Relaxed crystal structures

Cu2TaIr3S8 (I-42m), relaxed in HSE06:
{"group": "I-42m", "cell": {"a": 9.922, "c": 19.718}, "sites": [["Cu", "2a", 0, 0, 0], ["Cu", "2b", 0, 0, 0.5], ["Cu", "4d", 0, 0.5, 0.25], ["Cu", "8i", 0.2422, 0.2422, 0.1232], ["Ta", "8i", 0.1503, 0.1503, 0.3288], ["Ir", "8i", 0.1265, 0.1265, 0.8066], ["Ir", "16j", 0.6247, 0.1272, 0.0645], ["S", "8i", 0.112, 0.112, 0.1992], ["S", "8i", 0.1137, 0.1137, 0.6843], ["S", "16j", 0.3853, 0.1098, 0.0554], ["S", "8i", 0.1363, 0.1363, 0.9277], ["S", "8i", 0.1371, 0.1371, 0.4461], ["S", "16j", 0.1154, 0.6363, 0.184]]}

Cu3Pt2GaIr6S16 (I-42m), relaxed in HSE06:
{"group": "I-42m", "cell": {"a": 9.941, "c": 19.861}, "sites": [["Ga", "2a", 0, 0, 0], ["Ga", "2b", 0, 0, 0.5], ["Cu", "4d", 0, 0.5, 0.25], ["Cu", "8i", 0.2494, 0.2494, 0.1247], ["Pt", "8i", 0.1244, 0.1244, 0.3123], ["Ir", "8i", 0.1245, 0.1245, 0.8122], ["Ir", "16j", 0.6237, 0.1239, 0.0617], ["S", "8i", 0.1126, 0.1126, 0.1942], ["S", "8i", 0.1147, 0.1147, 0.6942], ["S", "16j", 0.3883, 0.1111, 0.0567], ["S", "8i", 0.1383, 0.1383, 0.9309], ["S", "8i", 0.1387, 0.1387, 0.4324], ["S", "16j", 0.1367, 0.6373, 0.1811]]}

Cu3Rh2Ir6PS16 (I-42m), relaxed in HSE06:
{"group": "I-42m", "cell": {"a": 9.864, "c": 19.829}, "sites": [["P", "2a", 0, 0, 0], ["P", "2b", 0, 0, 0.5], ["Cu", "4d", 0, 0.5, 0.25], ["Cu", "8i", 0.2485, 0.2485, 0.1296], ["Rh", "8i", 0.1223, 0.1223, 0.3128], ["Ir", "8i", 0.1242, 0.1242, 0.8131], ["Ir", "16j", 0.6222, 0.1246, 0.0602], ["S", "8i", 0.1134, 0.1134, 0.1961], ["S", "8i", 0.1157, 0.1157, 0.6951], ["S", "16j", 0.3855, 0.1116, 0.0586], ["S", "8i", 0.1407, 0.1407, 0.9299], ["S", "8i", 0.1339, 0.1339, 0.4335], ["S", "16j", 0.1373, 0.6345, 0.1803]]}

Cu3Pt2AlIr6S16 (I-42m), relaxed in HSE06:
{"group": "I-42m", "cell": {"a": 9.932, "c": 19.845}, "sites": [["Al", "2a", 0, 0, 0], ["Al", "2b", 0, 0, 0.5], ["Cu", "4d", 0, 0.5, 0.25], ["Cu", "8i", 0.2494, 0.2494, 0.1248], ["Pt", "8i", 0.1244, 0.1244, 0.3124], ["Ir", "8i", 0.1244, 0.1244, 0.8122], ["Ir", "16j", 0.6237, 0.1238, 0.0616], ["S", "8i", 0.1127, 0.1127, 0.1944], ["S", "8i", 0.1149, 0.1149, 0.6943], ["S", "16j", 0.3885, 0.1109, 0.0568], ["S", "8i", 0.1366, 0.1366, 0.9319], ["S", "8i", 0.1369, 0.1369, 0.4333], ["S", "16j", 0.1367, 0.6374, 0.181]]}

Cu3GaIr4Os2Ta2S16 (I-42m), relaxed in HSE06:
{"group": "I-42m", "cell": {"a": 9.917, "c": 19.913}, "sites": [["Ga", "2a", 0, 0, 0], ["Ga", "2b", 0, 0, 0.5], ["Cu", "4d", 0, 0.5, 0.25], ["Cu", "8i", 0.2458, 0.2458, 0.1248], ["Ta", "8i", 0.1541, 0.1541, 0.32], ["Os", "8i", 0.1308, 0.1308, 0.8075], ["Ir", "16j", 0.6226, 0.1256, 0.0626], ["S", "8i", 0.1131, 0.1131, 0.198], ["S", "8i", 0.1142, 0.1142, 0.6858], ["S", "16j", 0.3858, 0.1101, 0.0556], ["S", "8i", 0.1385, 0.1385, 0.9277], ["S", "8i", 0.1375, 0.1375, 0.4404], ["S", "16j", 0.1107, 0.6362, 0.1827]]}

Cu2RhIrRe2S8 (I-42m), relaxed in HSE06:
{"group": "I-42m", "cell": {"a": 9.749, "c": 19.612}, "sites": [["Cu", "2a", 0, 0, 0], ["Cu", "2b", 0, 0, 0.5], ["Cu", "4d", 0, 0.5, 0.25], ["Cu", "8i", 0.2495, 0.2495, 0.1422], ["Rh", "8i", 0.1255, 0.1255, 0.317], ["Ir", "8i", 0.1264, 0.1264, 0.8164], ["Re", "16j", 0.6032, 0.1037, 0.0498], ["S", "8i", 0.1115, 0.1115, 0.1979], ["S", "8i", 0.1121, 0.1121, 0.6971], ["S", "16j", 0.3707, 0.1288, 0.0668], ["S", "8i", 0.1408, 0.1408, 0.9375], ["S", "8i", 0.1411, 0.1411, 0.4385], ["S", "16j", 0.1325, 0.6316, 0.1744]]}

Cu2IrMoRe2S8 (I-42m), relaxed in r2SCAN:
{"group": "I-42m", "cell": {"a": 9.795, "c": 19.59}, "sites": [["Cu", "4c", 0, 0.5, 0], ["Cu", "4e", 0, 0, 0.2545], ["Cu", "8i", 0.2667, 0.2667, 0.8824], ["Mo", "8i", 0.1027, 0.1027, 0.0536], ["Ir", "8i", 0.1297, 0.1297, 0.5652], ["Re", "16j", 0.1088, 0.599, 0.3011], ["S", "8i", 0.132, 0.132, 0.937], ["S", "8i", 0.1081, 0.1081, 0.4463], ["S", "16j", 0.1348, 0.6218, 0.1842], ["S", "8i", 0.1338, 0.1338, 0.1864], ["S", "8i", 0.1437, 0.1437, 0.687], ["S", "16j", 0.6372, 0.126, 0.9276]]}

Cu2OsRe3S8 (I-42m), relaxed in r2SCAN:
{"group": "I-42m", "cell": {"a": 9.763, "c": 19.575}, "sites": [["Cu", "4c", 0, 0.5, 0], ["Cu", "4e", 0, 0, 0.2537], ["Cu", "8i", 0.2662, 0.2662, 0.8828], ["Re", "8i", 0.1026, 0.1026, 0.0537], ["Os", "8i", 0.1312, 0.1312, 0.5649], ["Re", "16j", 0.1101, 0.5989, 0.301], ["S", "8i", 0.1321, 0.1321, 0.9376], ["S", "8i", 0.1077, 0.1077, 0.4461], ["S", "16j", 0.1353, 0.6214, 0.1842], ["S", "8i", 0.1323, 0.1323, 0.1832], ["S", "8i", 0.1446, 0.1446, 0.6868], ["S", "16j", 0.6432, 0.1249, 0.9283]]}

Cu2IrWRe2S8 (I-42m), relaxed in r2SCAN:
{"group": "I-42m", "cell": {"a": 9.796, "c": 19.568}, "sites": [["Cu", "4c", 0, 0.5, 0], ["Cu", "4e", 0, 0, 0.2545], ["Cu", "8i", 0.2677, 0.2677, 0.8819], ["W", "8i", 0.1027, 0.1027, 0.0538], ["Ir", "8i", 0.1298, 0.1298, 0.5651], ["Re", "16j", 0.1092, 0.5986, 0.3011], ["S", "8i", 0.1328, 0.1328, 0.9368], ["S", "8i", 0.1078, 0.1078, 0.4462], ["S", "16j", 0.1353, 0.6211, 0.1842], ["S", "8i", 0.1331, 0.1331, 0.1856], ["S", "8i", 0.1441, 0.1441, 0.687], ["S", "16j", 0.6387, 0.1258, 0.928]]}

AgCu7Ir8Re8S32 (I-42m), relaxed in HSE06:
{"group": "I-42m", "cell": {"a": 9.802, "c": 19.648}, "sites": [["Ag", "2a", 0, 0, 0], ["Cu", "2b", 0, 0, 0.5], ["Cu", "4d", 0, 0.5, 0.25], ["Cu", "8i", 0.2492, 0.2492, 0.1421], ["Ir", "8i", 0.1253, 0.1253, 0.3169], ["Ir", "8i", 0.127, 0.127, 0.8158], ["Re", "16j", 0.6025, 0.1041, 0.0499], ["S", "8i", 0.1109, 0.1109, 0.1977], ["S", "8i", 0.1116, 0.1116, 0.6967], ["S", "16j", 0.3706, 0.1277, 0.0668], ["S", "8i", 0.1481, 0.1481, 0.9351], ["S", "8i", 0.1397, 0.1397, 0.4378], ["S", "16j", 0.1337, 0.6316, 0.1749]]}

Cu2RhIrRe2S8 (I-4), relaxed in HSE06:
{"group": "I-4", "cell": {"a": 9.776, "c": 19.498}, "sites": [["Cu", "4e", 0, 0, 0.2541], ["Cu", "4f", 0, 0.5, -0.0042], ["Cu", "8g", 0.25, 0.2857, 0.875], ["Re", "8g", 0.0959, 0.1063, 0.0516], ["Re", "8g", 0.1058, 0.596, 0.3018], ["Rh", "8g", 0.1365, 0.1229, 0.5628], ["Ir", "8g", 0.1241, 0.6365, 0.8133], ["S", "8g", 0.1245, 0.1384, 0.9353], ["S", "8g", 0.1382, 0.6252, 0.1854], ["S", "8g", 0.1138, 0.1021, 0.4441], ["S", "8g", 0.1026, 0.6131, 0.6944], ["S", "8g", 0.1207, 0.1404, 0.1795], ["S", "8g", 0.153, 0.1345, 0.6837], ["S", "8g", 0.1356, 0.653, 0.9342], ["S", "8g", 0.1402, 0.6196, 0.4296]]}

Cu2RhIrRe2S8 (P-1), relaxed in HSE06:
{"group": "P-1", "cell": {"a": 6.621, "b": 13.645, "c": 6.537, "alpha": 92.04, "beta": 104.27, "gamma": 118.68}, "sites": [["Re", "2i", 0.0048, 0.0991, 0.0076], ["Re", "2i", 0.4363, 0.0905, 0.0105], ["Rh", "2i", 0.9834, 0.3613, 0.0023], ["Ir", "2i", 0.4964, 0.3692, -0.0018], ["Cu", "2i", 0.2611, 0.431, 0.4564], ["Cu", "2i", 0.8562, 0.3616, 0.5513], ["S", "2i", 0.2375, 0.0538, 0.2749], ["S", "2i", 0.7584, 0.071, 0.2429], ["S", "2i", 0.2289, 0.2993, 0.1967], ["S", "2i", 0.7113, 0.2939, 0.1997], ["S", "2i", 0.2373, 0.5519, 0.2127], ["S", "2i", 0.7305, 0.557, 0.1997], ["S", "2i", 0.7361, 0.8148, 0.2041], ["S", "2i", 0.2518, 0.8276, 0.1805]]}
